Relaxed structures: In0.5Ga0.5P/In0.875Al0.125P on GaAs(001)

Each layer is strained to the substrate's lattice, and an alloy is one quasirandom cell.

A superlattice of the two layers (Al3Ga12In33P48), relaxed in r2SCAN:
96
Lattice="7.9917 0 0 0 7.9917 0 0 0 35.0579" pbc="T T T"
Ga 4.006 4.009 0.628
Ga 7.975 4.014 0.616
Ga 4.01 7.975 0.641
In 7.974 7.983 0.624
P 1.994 3.998 1.894
P 2.105 0.007 2.004
P 5.989 4.074 1.965
P 5.885 7.903 2.077
Ga 5.952 5.952 3.428
In 2.042 2.041 3.481
In 5.958 2.03 3.475
In 2.03 5.96 3.473
P 7.868 5.99 4.805
P 0.003 1.992 4.943
P 4.113 5.887 4.928
P 4.003 2.111 5.067
Ga 4.042 4.042 6.413
In 7.955 4.035 6.402
In 7.944 7.944 6.405
In 4.034 7.955 6.408
P 2.106 4.108 7.769
P 5.892 4.002 7.888
P 1.993 7.879 7.883
P 5.99 0.005 8.001
In 2.03 2.031 9.236
Ga 2.035 5.957 9.229
Ga 5.964 5.966 9.242
Ga 5.956 2.036 9.256
P 0.002 5.891 10.494
P 7.883 2.105 10.606
P 4.001 5.99 10.598
P 4.101 1.994 10.711
Ga 7.95 4.038 11.95
Ga 4.027 4.03 11.959
Ga 4.037 7.949 11.975
In 7.955 7.956 11.971
P 1.994 4.003 13.193
P 5.986 4.108 13.325
P 2.111 7.99 13.312
P 5.883 7.874 13.442
In 2.044 2.042 14.777
In 5.954 2.032 14.79
Ga 5.948 5.95 14.821
In 2.033 5.955 14.79
P 0.008 1.997 16.237
P 7.897 5.985 16.159
P 4.081 5.87 16.295
P 3.994 2.115 16.376
In 7.98 4.011 17.735
In 4.007 7.971 17.734
In 7.977 7.968 17.722
Al 4.011 4.009 17.771
P 2.09 4.009 19.163
P 5.903 3.995 19.182
P 1.991 7.984 19.243
P 5.998 0 19.261
In 5.984 5.974 20.747
In 2.01 2.019 20.752
In 5.984 2.017 20.752
In 2.009 5.976 20.751
P 4.008 1.999 22.304
P 7.982 2.006 22.288
P 3.999 5.993 22.281
P 7.989 5.984 22.265
In 4.02 4.011 23.818
In 7.968 4.01 23.818
In 4.019 7.977 23.818
In 7.968 7.976 23.821
P 2.007 0.002 25.317
P 2 3.994 25.298
P 5.992 4.098 25.395
P 5.981 7.89 25.414
In 2.022 2.01 26.829
In 5.976 2.009 26.825
In 2.018 5.982 26.83
Al 5.978 5.981 26.828
P 7.892 5.997 28.215
P 0.004 1.992 28.312
P 4.098 5.902 28.297
P 3.999 2.089 28.392
Al 4.013 4.016 29.752
In 7.979 4.019 29.787
In 4.012 7.97 29.788
In 7.978 7.966 29.797
P 2.119 4.01 31.172
P 5.874 4 31.196
P 5.993 0 31.333
P 2.001 7.985 31.308
In 2.04 2.043 32.789
In 5.956 2.043 32.792
In 2.039 5.955 32.785
In 5.954 5.953 32.79
P 7.984 2.114 34.283
P 0.001 5.884 34.261
P 4.009 1.998 34.398
P 3.995 5.992 34.379
